Relaxed surfaces of Ba2Ag8Pt3Cd6 (R-3m)

Miller indices refer to the conventional cell with roughly a = 9.8 Å, c = 14.4 Å. A slab's termination, or an adsorbate's site, needn't be the most stable one. Unless it was free, the lattice is the bulk crystal's, which may come from another functional.

A (10-11) slab (32 Ag, 8 Ba, 24 Cd and 12 Pt atoms), relaxed in r2SCAN:
76
Lattice="7.44 0 0 1.8586 14.7634 0 0 0 30.4722" pbc="T T F"
Pt 1.229 7.646 8.384
Ba 6.344 5.583 8.821
Ba 7.107 12.846 8.956
Cd 5.755 1.696 9.143
Cd 2.423 5.37 9.095
Cd 6.548 9.101 9.09
Cd 3.315 12.862 9.132
Ag 2.776 0.573 9.539
Ag 3.732 7.966 9.511
Ag 1.841 10.119 9.467
Ag 0.936 2.668 9.571
Cd 3.681 3.234 10.529
Cd 4.577 10.611 10.536
Ag 0.021 0.015 10.798
Ag 8.324 7.342 11.075
Pt 4.658 0.839 11.585
Ag 6.472 3.029 11.585
Pt 1.44 4.486 11.635
Ag 3.784 6.062 11.569
Pt 5.553 8.23 11.612
Ag 7.42 10.359 11.567
Pt 2.322 11.895 11.562
Ag 4.729 13.422 11.583
Ag 1.834 1.594 12.297
Ag 2.767 9.025 12.305
Cd 7.508 13.185 12.536
Cd 6.532 5.761 12.578
Ag 6.522 1.064 13.645
Ag 2.797 13.699 13.648
Ag 1.872 6.333 13.675
Ag 7.427 8.45 13.677
Ba 4.029 3.554 14.017
Ba 4.981 10.954 14.025
Cd 3.677 0.038 14.091
Cd 0.502 3.628 14.104
Cd 4.592 7.436 14.097
Cd 1.44 11.027 14.085
Pt 1.4 1.215 15.227
Pt 2.317 8.625 15.245
Cd 6.565 2.405 16.375
Cd 3.215 6.213 16.368
Cd 7.48 9.803 16.381
Cd 4.135 13.577 16.387
Ba 8.034 13.65 16.447
Ba 7.128 6.286 16.455
Ag 3.73 1.391 16.795
Ag 1.845 3.507 16.797
Ag 4.635 8.776 16.827
Ag 2.779 10.905 16.824
Cd 4.625 4.079 17.894
Cd 5.508 11.419 17.937
Ag 0.95 0.815 18.167
Ag 1.883 8.246 18.175
Pt 2.277 5.354 18.837
Pt 5.604 1.61 18.86
Ag 7.373 3.778 18.903
Ag 4.685 6.812 18.887
Pt 6.499 9.002 18.887
Ag 8.286 11.182 18.889
Pt 3.254 12.709 18.91
Ag 5.596 14.245 18.905
Ag 2.833 2.499 19.397
Ag 3.696 9.826 19.674
Cd 7.476 6.607 19.944
Cd 8.438 13.993 19.937
Ag 2.781 7.173 20.901
Ag 8.381 9.268 20.933
Ag 7.425 1.874 20.961
Ag 3.735 14.485 21.005
Cd 5.402 8.145 21.329
Cd 2.261 11.742 21.34
Cd 4.609 0.74 21.382
Cd 1.294 4.47 21.377
Ba 5.909 11.758 21.516
Ba 4.813 4.258 21.651
Pt 2.488 2.195 22.089

A (10-11) slab (16 Ag, 4 Ba, 12 Cd and 6 Pt atoms), relaxed in r2SCAN with the first 13 atoms held:
38
Lattice="7.44 0 0 -0.9293 7.3817 0 0 0 29.3097" pbc="T T F"
Ag 5.592 1.63 12.293
Cd 0.869 5.796 12.601
Ag 0.932 1.054 13.665
Ag 5.581 6.325 13.665
Ba 3.386 3.576 14.033
Cd 3.783 0.06 14.074
Cd 6.924 3.621 14.074
Pt 6.046 1.229 15.236
Cd 0.869 2.399 16.399
Cd 4.239 6.22 16.399
Ba 0.337 6.265 16.439
Ag 3.72 1.405 16.807
Ag 5.581 3.515 16.807
Pt 7.106 0.295 8.367
Ba 1.069 5.619 8.813
Cd 1.777 1.758 9.081
Cd 4.989 5.399 9.081
Ag 4.602 0.599 9.497
Ag 6.491 2.741 9.497
Cd 3.737 3.266 10.507
Ag -0.898 7.354 11.051
Pt 2.799 0.88 11.599
Ag 0.936 3.017 11.565
Pt 5.988 4.494 11.599
Ag 3.634 6.076 11.565
Cd 2.849 4.049 17.921
Ag 6.468 0.857 18.181
Pt 1.876 1.646 18.892
Ag 0.07 3.802 18.883
Pt 5.112 5.315 18.892
Ag 2.748 6.838 18.883
Ag 4.66 2.452 19.684
Cd -0.073 6.627 19.903
Ag -0.027 1.888 20.93
Ag 4.634 7.173 20.93
Cd 2.931 0.777 21.336
Cd 6.106 4.376 21.336
Ba 2.448 4.403 21.515

A (0001) slab (24 Ag, 6 Ba, 18 Cd and 9 Pt atoms), relaxed in r2SCAN with the first 19 atoms held:
57
Lattice="9.8427 0 0 -4.9214 8.524 0 0 0 28.8219" pbc="T T F"
Ag 2.814 0 12.741
Ag 7.029 0 12.741
Ag -1.407 2.437 12.741
Ag 1.407 2.437 12.741
Ba 0 5.683 12.702
Ag -3.514 6.087 12.741
Ag 3.514 6.087 12.741
Ba 4.921 2.841 12.78
Ag 0 0 14.164
Cd -2.374 4.312 14.939
Cd 2.374 4.312 14.939
Cd 0 8.424 14.939
Pt 0 2.841 15.142
Pt -2.461 7.103 15.142
Pt 2.461 7.103 15.142
Cd 2.374 1.371 15.345
Cd 7.469 1.371 15.345
Cd 4.921 5.783 15.345
Ag 0 5.683 16.12
Ba 0 5.683 7.682
Ba 0 0 7.804
Ag 3.555 0.423 8.035
Ag 6.287 0.423 8.035
Ag 2.144 2.867 8.035
Ag 7.698 2.867 8.035
Ag 3.51 5.233 8.035
Ag 6.332 5.233 8.035
Ag 4.921 2.841 9.276
Cd 0 2.793 10.083
Cd -2.503 7.128 10.083
Cd 2.503 7.128 10.083
Pt 2.424 1.4 10.37
Pt 7.418 1.4 10.37
Pt 4.921 5.725 10.37
Cd 4.921 0.089 10.602
Cd 2.538 4.217 10.602
Cd 7.305 4.217 10.602
Ag 0 0 11.282
Ag -1.404 3.219 17.502
Ag 1.404 3.219 17.502
Ag -2.835 5.699 17.502
Ag 2.835 5.699 17.502
Ag -1.432 8.13 17.502
Ag 1.432 8.13 17.502
Ba 0 0 17.701
Ba 4.921 2.841 17.654
Ag 0 5.683 19.006
Pt 4.921 0.102 19.772
Pt 2.549 4.211 19.772
Pt 7.294 4.211 19.772
Cd 2.547 1.47 20.066
Cd 7.296 1.47 20.066
Cd 0 3.044 20.135
Cd 4.921 5.583 20.066
Cd -2.285 7.002 20.135
Cd 2.285 7.002 20.135
Ag 4.921 2.841 20.832

A (11-20) slab (24 Ag, 6 Ba, 18 Cd and 9 Pt atoms), relaxed in r2SCAN with the first 19 atoms held:
57
Lattice="7.44 0 0 1.8586 11.0036 0 0 0 29.1572" pbc="T T F"
Ag 2.79 3.929 12.821
Ag 6.508 7.075 12.821
Ag 0 0 13.522
Cd 5.642 4.398 13.789
Cd 3.657 6.606 13.789
Pt 0.465 2.751 13.875
Pt 1.394 8.253 13.875
Cd 2.728 1.104 13.962
Cd 6.571 9.9 13.962
Ag 0.929 5.502 14.228
Ag 5.579 1.573 14.929
Ag 3.72 9.431 14.929
Pt 3.72 0 16.336
Ag 0.919 1.087 16.336
Ba 3.125 3.698 16.336
Cd 7.027 3.758 16.336
Cd 2.272 7.245 16.336
Ba 6.174 7.306 16.336
Ag 8.38 9.917 16.336
Ag 5.366 1.726 8.189
Ag 3.933 9.278 8.189
Cd 2.622 1.152 8.658
Cd 6.676 9.852 8.658
Ag 0.929 5.502 8.929
Cd 5.674 4.448 8.993
Cd 3.624 6.556 8.993
Ag 0 0 9.094
Pt 7.792 2.743 9.204
Pt 1.507 8.26 9.204
Ag 2.919 3.812 9.879
Ag 6.38 7.192 9.879
Ba 5.325 1.808 11.388
Pt 4.649 5.502 11.403
Ba 3.974 9.196 11.388
Cd 1.449 1.747 11.452
Ag 7.437 4.455 11.496
Ag 1.862 6.548 11.496
Cd 7.849 9.257 11.452
Ag 5.552 1.549 17.795
Ag 3.747 9.454 17.795
Ag 0.929 5.502 18.339
Cd 2.765 1.125 18.738
Cd 6.534 9.878 18.738
Pt 7.887 2.731 18.773
Cd 5.593 4.365 18.762
Cd 3.705 6.639 18.762
Pt 1.411 8.273 18.773
Ag 0 0 19.2
Ag 2.648 3.93 20.016
Ag 6.65 7.073 20.016
Ag 7.361 4.498 21.029
Pt 4.649 5.502 21.043
Ag 1.938 6.506 21.029
Cd 1.27 1.717 21.247
Cd 8.028 9.287 21.247
Ba 5.079 2.102 21.514
Ba 4.22 8.902 21.514

A (01-12) slab (32 Ag, 8 Ba, 24 Cd and 12 Pt atoms), relaxed in r2SCAN:
76
Lattice="7.44 0 0 0 19.6854 0 0 0 26.8036" pbc="T T F"
Ag 7.151 2.655 8.012
Ag 7.151 17.03 8.012
Pt 3.909 9.843 8.601
Cd 4.878 7.424 8.967
Cd 4.878 12.261 8.967
Ag 6.706 0 9.074
Cd 4.547 2.156 9.069
Ag 6.686 9.843 9.143
Cd 4.547 17.529 9.069
Ag 1.789 8.397 9.449
Ag 1.789 11.288 9.449
Ag 1.867 1.472 9.468
Ba 2.066 5.002 9.472
Ba 2.066 14.683 9.472
Ag 1.867 18.214 9.468
Cd 5.978 4.868 9.591
Cd 5.978 14.817 9.591
Pt 6.894 2.418 10.672
Pt 7.038 7.276 10.651
Pt 7.038 12.409 10.651
Pt 6.894 17.268 10.672
Ba 4.246 9.843 11.536
Cd 0.438 0 11.738
Ba 4.247 0 11.659
Cd 0.391 9.843 11.747
Ag 4.579 3.507 11.816
Ag 4.657 6.297 11.82
Ag 4.657 13.388 11.82
Ag 4.579 16.178 11.816
Cd 1.787 2.598 12.252
Ag 7.39 4.893 12.257
Cd 1.804 7.251 12.293
Cd 1.804 12.435 12.293
Ag 7.39 14.792 12.257
Cd 1.787 17.088 12.252
Ag 6.511 2.144 13.402
Pt 2.791 4.916 13.402
Ag 6.511 7.727 13.402
Ag 6.511 11.959 13.402
Pt 2.791 14.769 13.402
Ag 6.511 17.542 13.402
Ag 5.632 4.893 14.547
Cd 3.777 7.251 14.511
Cd 3.777 12.435 14.511
Ag 5.632 14.792 14.547
Cd 3.794 2.598 14.551
Cd 3.794 17.088 14.551
Ag 1.003 3.507 14.987
Ag 0.924 6.297 14.983
Ag 0.924 13.388 14.983
Ag 1.003 16.178 14.987
Ba 1.335 0 15.145
Cd 5.144 0 15.065
Cd 5.191 9.843 15.057
Ba 1.335 9.843 15.268
Pt 6.127 2.418 16.132
Pt 6.127 17.268 16.132
Pt 5.983 7.276 16.153
Pt 5.983 12.409 16.153
Cd 7.043 4.868 17.213
Cd 7.043 14.817 17.213
Ag 3.714 1.472 17.335
Ba 3.516 5.002 17.332
Ba 3.516 14.683 17.332
Ag 3.714 18.214 17.335
Ag 3.793 8.397 17.355
Ag 3.793 11.288 17.355
Ag 6.316 0 17.729
Cd 1.034 2.156 17.735
Ag 6.335 9.843 17.66
Cd 1.034 17.529 17.735
Cd 0.703 7.424 17.837
Cd 0.703 12.261 17.837
Pt 1.672 9.843 18.202
Ag 5.87 2.655 18.792
Ag 5.87 17.03 18.792

A (02-21) slab (24 Ag, 6 Ba, 18 Cd and 9 Pt atoms), relaxed in r2SCAN with the first 23 atoms held:
57
Lattice="9.8427 0 0 -4.9214 10.0157 0 0 0 27.8888" pbc="T T F"
Cd 4.921 5.518 11.671
Cd 2.547 0.468 11.815
Cd 7.295 0.468 11.815
Ag 0 6.233 11.987
Ag -2.814 7.598 12.391
Ag 2.814 7.598 12.391
Ag 0 8.962 12.794
Cd 2.374 4.712 12.966
Cd 7.469 4.712 12.966
Cd 4.921 9.677 13.11
Ba 4.921 2.224 13.764
Ag 1.407 2.072 14.141
Ag 8.436 2.072 14.141
Pt 0 4.489 14.434
Pt -2.461 9.497 14.434
Pt 2.461 9.497 14.434
Ag -1.407 6.906 14.727
Ag 1.407 6.906 14.727
Ba 4.921 6.754 15.104
Cd 0 9.317 15.758
Cd 2.374 4.266 15.902
Cd 7.469 4.266 15.902
Ag 0 0.016 16.074
Ag 4.921 2.38 8.178
Ag 2.354 3.849 8.325
Ag 7.488 3.849 8.325
Cd 2.623 0.933 8.856
Cd 7.219 0.933 8.856
Ag 4.921 4.976 8.941
Cd 0 5.861 9.005
Ba 4.921 8.257 9.423
Ag -1.4 8.276 10.038
Ag 1.4 8.276 10.038
Pt -2.462 5.731 10.33
Pt 2.462 5.731 10.33
Pt 4.921 0.635 10.467
Ba 0 2.94 10.823
Ag 3.48 3.072 10.766
Ag 6.363 3.072 10.766
Ag 2.932 1.332 16.465
Ag 6.911 1.332 16.465
Ag 0 2.739 16.76
Cd -2.479 8.435 17.003
Cd 2.479 8.435 17.003
Cd 4.921 3.558 17.203
Ba 0 5.95 18.235
Ag 3.461 5.801 18.326
Ag 6.382 5.801 18.326
Pt 4.921 8.187 18.261
Pt 2.39 3.216 18.418
Pt 7.453 3.216 18.418
Ag 1.403 0.62 18.695
Ag 8.439 0.62 18.695
Ba 4.921 1.138 19.544
Cd 0 2.855 19.751
Cd -2.734 8.17 19.953
Cd 2.734 8.17 19.953

A (01-11) slab (40 Ag, 10 Ba, 30 Cd and 15 Pt atoms), relaxed in r2SCAN with the first 28 atoms held:
95
Lattice="9.8427 0 0 -4.9214 16.7393 0 0 0 28.0612" pbc="T T F"
Ag 3.514 3.927 11.933
Ag 6.328 3.927 11.933
Ag 4.921 10.938 12.31
Cd 0 0.845 12.825
Pt 4.921 6.199 12.808
Cd 0 11.554 12.791
Ag 4.921 1.461 13.306
Ag 3.514 8.472 13.682
Ag 6.328 8.472 13.682
Cd -2.374 16.486 13.884
Cd 2.374 16.486 13.884
Ag 2.108 2.686 14.031
Ag 7.735 2.686 14.031
Ba 0 8.232 14.011
Pt -2.461 11.056 14.031
Pt 2.461 11.056 14.031
Ba 4.921 13.879 14.05
Cd 2.547 5.625 14.177
Cd 7.295 5.625 14.177
Ag -1.407 13.639 14.379
Ag 1.407 13.639 14.379
Ag 4.921 3.911 14.755
Cd 0 4.527 15.236
Cd 4.921 10.558 15.271
Pt 0 15.912 15.253
Ag 0 11.174 15.751
Ag 3.514 1.445 16.128
Ag 6.328 1.445 16.128
Cd 4.921 8.995 8.065
Ba 0 10.764 8.728
Ag 4.921 15.449 8.741
Ag -1.494 5.721 8.898
Ag 1.494 5.721 8.898
Ba 4.921 5.653 8.962
Cd -2.639 13.799 8.988
Cd 2.639 13.799 8.988
Ag 2.52 0.028 9.111
Ag 7.322 0.028 9.111
Cd 2.254 2.994 9.289
Cd 7.589 2.994 9.289
Pt 2.529 8.365 9.277
Pt 7.313 8.365 9.277
Ag 3.504 10.975 9.561
Ag 6.339 10.975 9.561
Ag 0 1.217 9.94
Cd 4.921 1.848 10.209
Cd 0 7.762 10.293
Pt 4.921 13.174 10.551
Ag 4.921 8.47 10.994
Ba 0 15.285 11.371
Ag -3.478 15.46 11.35
Ag 3.478 15.46 11.35
Cd 2.522 6.759 11.505
Cd 7.321 6.759 11.505
Pt 2.492 1.356 11.572
Pt 7.35 1.356 11.572
Ba 0 4.209 11.614
Ag -1.986 9.732 11.607
Ag 1.986 9.732 11.607
Cd -2.486 12.652 11.76
Cd 2.486 12.652 11.76
Cd -2.436 9.448 16.294
Cd 2.436 9.448 16.294
Ba 0 1.186 16.55
Pt 2.539 4.049 16.472
Pt 7.304 4.049 16.472
Ag -2.926 12.364 16.454
Ag 2.926 12.364 16.454
Cd -2.387 15.356 16.582
Cd 2.387 15.356 16.582
Ag -1.44 6.638 16.712
Ag 1.44 6.638 16.712
Ba 4.921 6.821 16.682
Ag 0 13.632 17.063
Pt 0 8.918 17.487
Cd 4.921 14.298 17.718
Cd 4.921 3.512 17.858
Ag 0 4.186 18.145
Ag -1.424 11.102 18.496
Ag 1.424 11.102 18.496
Cd 2.44 2.448 18.81
Cd 7.403 2.448 18.81
Pt -2.376 13.709 18.788
Pt 2.376 13.709 18.788
Ag 2.549 5.39 18.945
Ag 7.293 5.39 18.945
Cd -2.283 8.323 19.07
Cd 2.283 8.323 19.07
Ba 0 16.404 19.144
Ag -3.414 16.233 19.242
Ag 3.414 16.233 19.242
Ag 0 6.683 19.323
Ba 4.921 11.35 19.362
Pt 0 1.715 19.496
Cd 0 13.045 20.002

A (12-32) slab (32 Ag, 8 Ba, 24 Cd and 12 Pt atoms), relaxed in r2SCAN with the first 29 atoms held:
76
Lattice="11.1595 0 0 1.2391 12.2759 0 0 0 27.4697" pbc="T T F"
Pt 4.029 6.357 11.73
Pt 9.609 6.357 11.73
Ag 6.819 6.074 11.941
Ba 10.985 9.803 12.236
Ag 2.48 2.003 12.36
Cd 4.876 3.766 12.372
Cd 10.856 0.983 12.611
Ag 11.174 3.951 12.62
Cd 5.276 0.844 12.714
Ag 5.578 8.455 12.782
Pt 7.438 10.522 13.201
Ag 8.06 0.313 13.62
Cd 8.362 7.924 13.688
Ag 2.464 4.817 13.782
Cd 2.782 7.785 13.791
Cd 8.762 5.002 14.029
Ag 11.158 6.765 14.042
Ba 3.892 11.241 14.165
Ag 6.819 2.694 14.46
Pt 4.029 2.411 14.671
Pt 9.609 2.411 14.671
Ag 1.239 2.128 14.882
Ba 5.405 5.857 15.177
Ag 9.299 10.333 15.301
Cd 11.695 12.096 15.313
Ag 5.594 0.005 15.561
Cd 6.515 9.313 15.552
Ag 11.158 4.509 15.723
Cd 0.935 9.174 15.655
Cd 1.549 3.29 7.917
Cd 7.863 0.346 8.056
Ba 2.832 7.159 8.087
Ag 1.099 0.263 8.165
Ag 9.991 2.257 8.158
Ag 6.927 10.225 8.705
Ba 4.262 1.202 8.944
Pt 4.035 10.307 8.915
Ag 1.258 9.987 8.989
Pt 9.688 10.212 9.269
Ag 7.993 6.202 9.421
Cd 10.538 7.686 9.369
Cd 10.83 4.834 9.664
Cd 5.366 5.034 9.664
Ag 5.56 7.978 9.774
Ag 9.965 0.127 9.994
Pt 0.621 2.253 10.289
Ag 2.599 4.255 10.509
Ag 8.013 8.704 10.929
Cd 8.323 11.833 10.903
Cd 2.854 11.892 10.863
Ba 8.221 2.982 11.063
Cd 3.135 8.933 11.138
Ag 5.601 10.758 11.139
Ag 1.253 6.56 11.476
Pt 1.88 6.544 16.157
Ag 3.724 8.624 16.544
Ag 8.073 0.836 16.598
Cd 8.373 3.921 16.645
Cd 2.771 3.933 16.688
Cd 3.116 1.055 17.025
Ag 5.487 2.902 16.993
Ba 9.467 7.503 17.406
Pt 5.23 10.804 17.387
Ag 2.472 11.047 17.451
Pt 10.837 10.687 17.604
Ag 7.977 10.429 17.815
Ag 3.831 6.236 18.165
Ba 10.904 1.78 18.324
Ag 1.453 8.458 18.319
Cd 5.924 8.267 18.356
Ag 5.603 0.581 18.471
Cd 0.871 5.492 18.516
Cd 6.401 5.054 18.705
Pt 7.597 2.535 18.817
Ag 9.414 4.596 19.24
Cd 9.458 12.194 19.443

A (11-23) slab (24 Ag, 6 Ba, 18 Cd and 9 Pt atoms), relaxed in r2SCAN with the first 24 atoms held:
57
Lattice="7.44 0 0 -0.9293 15.7559 0 0 0 26.6041" pbc="T T F"
Ag 4.649 7.302 11.337
Cd 1.798 8.372 11.438
Pt 6.975 3.266 11.584
Cd 3.783 13.917 11.729
Ag 0.932 14.987 11.83
Ag 4.649 4.665 12.32
Ag -0.011 6.153 12.283
Ag 6.511 9.169 12.32
Cd 1.798 3.923 13.096
Cd 5.168 11.753 13.217
Ba 4.315 1.291 13.33
Pt 2.791 6.533 13.302
Ba 1.266 11.774 13.274
Pt 6.046 14.411 13.302
Cd 0.413 1.312 13.387
Cd 3.783 9.143 13.508
Ag 6.511 3.896 14.285
Ag 5.592 6.912 14.321
Ag 0.932 8.4 14.285
Ag 3.72 13.835 14.774
Cd 0.869 14.905 14.875
Pt 6.046 9.799 15.021
Cd 3.783 4.694 15.166
Ag 0.932 5.764 15.267
Ag 5.568 0.744 8.078
Cd 2.586 1.642 8.076
Pt -0.448 12.342 8.549
Ag 0.044 2.532 8.933
Ag 4.756 13.894 8.925
Ag -0.046 15.206 8.894
Cd 0.835 10.106 9.284
Cd 2.017 13.116 9.314
Ba 4.781 10.311 9.443
Ba 2.071 5.387 9.586
Cd 5.993 5.248 9.741
Pt 2.791 15.73 9.95
Pt -0.416 7.766 10.003
Cd 4.687 2.648 10.061
Ag 6.563 0.392 10.883
Ag 1.928 1.949 10.908
Ag 6.488 13.085 11
Ag 3.645 11.088 15.68
Ag 6.481 12.679 15.687
Ag 6.46 0.069 15.798
Pt 6.034 5.198 16.609
Cd 0.869 10.39 16.55
Pt 1.872 13.042 16.642
Cd 5.043 2.565 16.69
Cd -0.442 7.767 16.851
Ba 1.122 2.788 16.956
Ba 3.498 7.7 16.991
Cd 2.844 15.647 17.058
Ag -0.017 14.912 17.584
Ag 5.524 10.529 17.673
Ag 4.728 13.51 17.665
Cd 2.964 11.376 18.538
Ag -0.013 12.333 18.514

A (10-10) slab (32 Ag, 8 Ba, 24 Cd and 12 Pt atoms), relaxed in r2SCAN:
76
Lattice="9.8427 0 0 0 14.4064 0 0 0 27.2654" pbc="T T F"
Cd 2.736 7.474 7.949
Cd 7.018 7.544 7.943
Pt 7.507 2.539 8.415
Ba 9.654 4.81 8.815
Ag 6.196 4.865 8.865
Cd 4.873 2.169 9.118
Ag 3.376 4.831 9.201
Ba 9.806 9.883 9.152
Ag 7.269 14.311 9.273
Ag 2.893 0.006 9.403
Cd 4.967 12.251 9.451
Ag 9.762 1.447 9.573
Pt 4.885 7.172 9.637
Ag 0.07 13.143 9.715
Ag 3.526 9.627 9.808
Ag 6.293 9.633 9.837
Cd 2.254 2.652 10.584
Pt 2.457 11.991 10.717
Pt 7.434 11.993 10.772
Cd 2.398 7.015 10.858
Cd 7.358 6.972 10.859
Cd 7.475 2.668 11.006
Ag 1.496 0.039 11.868
Ag 8.454 14.394 11.926
Ba 5.004 0.022 12.12
Ba 4.899 4.8 12.146
Ag 2.044 9.603 12.18
Ag 7.759 9.598 12.214
Ag 4.971 11.028 12.156
Cd 0.031 11.734 12.19
Cd 9.806 7.485 12.296
Ag 4.896 8.202 12.307
Pt 0.061 2.391 12.381
Ag 1.421 4.809 12.561
Ag 8.463 4.824 12.656
Cd 2.59 12.23 13.485
Cd 2.478 2.223 13.648
Pt 2.428 7.204 13.627
Pt 7.35 7.202 13.638
Cd 7.399 12.183 13.617
Cd 7.512 2.176 13.781
Ag 3.542 9.583 14.61
Ag 6.342 9.598 14.704
Pt 4.983 12.015 14.885
Ag 9.817 6.205 14.958
Cd 4.885 6.921 14.97
Cd 4.953 2.672 15.075
Ag 0.05 3.379 15.11
Ag 2.837 4.808 15.051
Ag 6.965 4.803 15.085
Ba 9.821 9.606 15.119
Ba 0.083 14.384 15.145
Ag 3.532 0.012 15.339
Ag 6.418 14.367 15.397
Cd 2.553 11.739 16.259
Cd 2.437 7.434 16.406
Cd 7.319 7.391 16.407
Pt 2.513 2.414 16.493
Pt 7.378 2.415 16.548
Cd 7.175 11.754 16.681
Ag 1.372 4.773 17.428
Ag 4.991 1.263 17.55
Ag 8.447 4.78 17.457
Pt 9.807 7.234 17.628
Ag 4.841 12.959 17.692
Cd 0.046 2.155 17.814
Ag 7.814 14.4 17.862
Ag 2.348 0.095 17.993
Ba 4.885 4.523 18.113
Ag 8.297 9.576 18.064
Cd 9.794 12.238 18.147
Ag 1.274 9.541 18.4
Ba 4.732 9.596 18.45
Pt 2.586 11.867 18.85
Cd 2.097 6.863 19.322
Cd 7.658 6.932 19.317

A (21-31) slab (32 Ag, 8 Ba, 24 Cd and 12 Pt atoms), relaxed in r2SCAN with the first 30 atoms held:
76
Lattice="7.44 0 0 2.7878 17.2235 0 0 0 29.0027" pbc="T T F"
Pt 4.649 3.866 12.118
Pt 2.323 12.478 12.118
Ag 1.848 4.908 12.429
Ag 2.788 15.215 12.566
Cd 7.5 14.031 12.671
Ag 2.79 1.957 13.017
Ba 4.054 7.41 13.174
Cd 7.956 7.468 13.192
Cd 5.515 16.148 13.302
Ag 4.649 13.306 13.464
Pt 0.465 0.527 13.69
Ag 6.508 4.971 13.916
Cd 5.642 2.13 14.078
Cd 3.201 10.81 14.188
Ba 7.103 10.868 14.206
Ag 8.367 16.32 14.363
Cd 3.657 4.246 14.709
Ag 0.929 3.062 14.814
Ag 9.309 13.369 14.951
Pt 1.394 5.799 15.262
Pt 6.508 14.411 15.262
Ag 3.706 15.453 15.573
Ag 1.859 8.536 15.71
Cd 6.571 7.353 15.816
Ag 4.649 12.502 16.161
Ba 3.125 0.731 16.319
Cd 7.027 0.789 16.336
Cd 4.586 9.469 16.447
Ag 3.72 6.627 16.609
Pt 2.323 11.072 16.834
Ba 5.884 7.508 7.788
Cd 2.042 7.025 7.937
Ag 8.25 9.559 8.886
Pt 5.541 10.461 9.167
Pt 7.74 2.03 9.411
Cd 5.602 3.664 9.426
Ag 0.842 4.735 9.378
Ag 2.853 11.432 9.468
Ag 3.53 8.69 9.738
Ba 5.12 13.87 9.719
Cd 8.929 14.065 10.024
Cd 3.626 5.638 10.136
Ag 2.77 2.829 10.342
Pt 1.352 7.19 10.591
Ag 7.525 11.674 10.64
Ba 5.41 0.403 10.773
Cd 1.51 0.238 11.013
Cd 6.524 8.772 11.063
Ag 6.43 5.829 11.177
Cd 4.618 10.914 11.695
Ag 1.84 9.715 11.783
Ag 7.415 2.884 11.988
Ag 8.323 15.549 17.149
Cd 7.488 12.689 17.208
Cd 2.384 4.122 17.273
Ba 6.271 4.166 17.35
Ag 7.35 9.681 17.46
Ag 2.785 13.641 17.931
Cd 5.527 14.725 17.925
Ag 8.41 6.75 17.999
Pt 3.38 16.379 18.23
Pt 5.559 7.691 18.38
Ag 2.769 8.83 18.703
Ag 0.931 1.776 19.019
Cd 5.757 0.499 19.165
Ag 3.902 5.563 19.382
Cd 8.734 11.241 19.433
Ag 5.798 17.105 19.447
Ba 4.943 11.368 19.569
Pt 1.3 4.409 19.71
Cd 3.559 2.721 19.819
Ag 7.389 8.837 20.145
Ag 6.296 3.163 20.389
Cd 6.637 5.994 20.38
Ag 1.912 6.952 20.729
Cd 4.514 8.015 20.901
